Relaxed point defects in Lu2ScNi9 (R3m)

Each is one defect in a periodic cell, named by the atoms that it adds and removes. Nearby atoms may have rearranged, and its site needn't be the most stable one. Unless it was free, the lattice is the bulk crystal's, which may come from another functional.

One Lu vacancy (Lu7Ni36Sc4, net moment 9.8 μB), relaxed in r2SCAN:
47
Lattice="-4.8392 -2.7939 7.89 0 5.5879 7.89 -4.8392 2.7939 -7.89" pbc="T T T"
Lu -4.839 2.794 -4.767
Sc -4.839 2.794 -1.328
Ni -7.217 1.421 -0.593
Ni -2.461 1.421 -0.593
Ni -4.839 5.54 -0.593
Ni -7.243 0.002 1.388
Ni -2.436 0.002 1.388
Ni -8.459 2.108 1.388
Ni -6.035 2.104 1.398
Ni -3.644 2.104 1.398
Ni -1.22 2.108 1.388
Ni -4.839 4.174 1.398
Ni -6.055 6.271 1.388
Ni -3.623 6.271 1.388
Lu -4.839 0.008 3.399
Ni -7.25 1.402 3.361
Ni -2.428 1.402 3.361
Ni -4.839 2.794 3.378
Lu -7.252 4.187 3.399
Lu -2.427 4.187 3.399
Ni -4.839 5.578 3.361
Ni -7.248 0.012 5.317
Ni -2.431 0.012 5.317
Ni -8.453 2.099 5.317
Ni -1.226 2.099 5.317
Ni -6.044 6.271 5.317
Ni -3.634 6.271 5.317
Ni -6.053 2.093 5.356
Ni -3.625 2.093 5.356
Ni -4.839 4.196 5.356
Sc -4.839 -0.373 6.808
Sc -7.582 4.378 6.808
Sc -2.096 4.378 6.808
Ni -4.839 2.794 7.297
Lu -7.224 1.417 7.88
Lu -2.454 1.417 7.88
Lu -4.839 5.548 7.88
Ni -4.839 1.378 9.284
Ni -6.065 3.502 9.284
Ni -3.613 3.502 9.284
Ni -4.839 -0.034 11.231
Ni -4.839 2.794 11.214
Ni -7.289 4.208 11.231
Ni -2.39 4.208 11.231
Ni -4.839 1.397 13.14
Ni -6.049 3.493 13.14
Ni -3.629 3.493 13.14

One Sc vacancy (Lu8Ni36Sc3, net moment 9.8 μB), relaxed in r2SCAN:
47
Lattice="-4.8392 -2.7939 7.89 0 5.5879 7.89 -4.8392 2.7939 -7.89" pbc="T T T"
Lu -4.839 2.794 -7.814
Lu -4.839 2.794 -4.285
Ni -7.33 1.356 -0.597
Ni -2.348 1.356 -0.597
Ni -4.839 5.67 -0.597
Lu -4.839 0.276 -0.094
Lu -7.02 4.053 -0.094
Lu -2.659 4.053 -0.094
Ni -7.243 -0.014 1.4
Ni -2.435 -0.014 1.4
Ni -8.473 2.116 1.4
Ni -1.205 2.116 1.4
Ni -6.069 6.28 1.4
Ni -3.609 6.28 1.4
Ni -6.052 2.094 1.493
Ni -3.627 2.094 1.493
Ni -4.839 4.194 1.493
Lu -4.839 -0.006 3.341
Lu -7.264 4.194 3.341
Lu -2.414 4.194 3.341
Ni -7.296 1.375 3.375
Ni -2.382 1.375 3.375
Ni -4.839 2.794 3.403
Ni -4.839 5.631 3.375
Ni -7.207 -0.012 5.311
Ni -2.472 -0.012 5.311
Ni -8.453 2.147 5.311
Ni -6.063 2.087 5.333
Ni -3.615 2.087 5.333
Ni -1.225 2.147 5.311
Ni -4.839 4.207 5.333
Ni -6.086 6.247 5.311
Ni -3.593 6.247 5.311
Sc -4.839 0.041 6.663
Sc -7.223 4.17 6.663
Sc -2.455 4.17 6.663
Ni -4.839 2.794 7.291
Ni -4.839 1.387 9.222
Ni -6.058 3.498 9.222
Ni -3.62 3.498 9.222
Ni -4.839 0.014 11.232
Ni -4.839 2.794 11.199
Ni -7.246 4.184 11.232
Ni -2.432 4.184 11.232
Ni -4.839 1.421 13.193
Ni -6.028 3.48 13.193
Ni -3.65 3.48 13.193

One Ni vacancy (Lu8Ni35Sc4, net moment 7.6 μB), relaxed in r2SCAN:
47
Lattice="-4.8392 -2.7939 7.89 0 5.5879 7.89 -4.8392 2.7939 -7.89" pbc="T T T"
Lu -4.839 2.794 -7.867
Lu -4.839 2.794 -4.539
Sc -4.839 2.794 -1.278
Ni -7.254 1.4 -0.589
Ni -2.425 1.4 -0.589
Ni -4.839 5.582 -0.589
Ni -7.25 -0.013 1.394
Ni -2.428 -0.013 1.394
Ni -8.476 2.11 1.394
Ni -6.025 2.109 1.397
Ni -3.654 2.109 1.397
Ni -1.203 2.11 1.394
Ni -4.839 4.163 1.397
Ni -6.065 6.285 1.394
Ni -3.614 6.285 1.394
Lu -4.839 0.099 3.348
Ni -7.296 1.375 3.344
Ni -2.382 1.375 3.344
Lu -7.173 4.142 3.348
Lu -2.505 4.142 3.348
Ni -4.839 5.631 3.344
Ni -7.255 0.008 5.307
Ni -2.423 0.008 5.307
Ni -8.46 2.095 5.307
Ni -6.048 2.096 5.306
Ni -3.63 2.096 5.306
Ni -1.218 2.095 5.307
Ni -4.839 4.19 5.306
Ni -6.044 6.279 5.307
Ni -3.634 6.279 5.307
Sc -4.839 -0.008 6.607
Sc -7.266 4.195 6.607
Sc -2.413 4.195 6.607
Ni -4.839 2.794 7.271
Lu -7.251 1.402 7.892
Lu -2.428 1.402 7.892
Lu -4.839 5.578 7.892
Ni -4.839 1.39 9.274
Ni -6.055 3.496 9.274
Ni -3.624 3.496 9.274
Ni -4.839 0.032 11.242
Ni -4.839 2.794 11.243
Ni -7.231 4.175 11.242
Ni -2.447 4.175 11.242
Ni -4.839 1.407 13.211
Ni -6.04 3.487 13.211
Ni -3.638 3.487 13.211
